Relaxed surfaces of TaPdW2 (P4/mmm)

Miller indices refer to the conventional cell with roughly a = 3.2 Å, c = 24.9 Å. A slab's termination, or an adsorbate's site, needn't be the most stable one. Unless it was free, the lattice is the bulk crystal's, which may come from another functional.

A (001) slab (4 Pd, 4 Ta and 8 W atoms), relaxed in r2SCAN with the first 10 atoms held:
16
Lattice="3.2228 0 0 0 3.2228 0 0 0 38.0661" pbc="T T F"
Pd 0 0 11.871
Ta 1.611 1.611 13.289
W 0 0 14.932
W 1.611 1.611 16.468
W 0 0 18.075
W 1.611 1.611 19.602
Ta 0 0 21.243
W 1.611 1.611 22.885
W 0 0 24.412
W 1.611 1.611 26.019
Pd 1.611 1.611 7.406
Ta 0 0 8.883
Pd 1.611 1.611 10.287
W 0 0 27.556
Ta 1.611 1.611 29.169
Pd 0 0 30.644
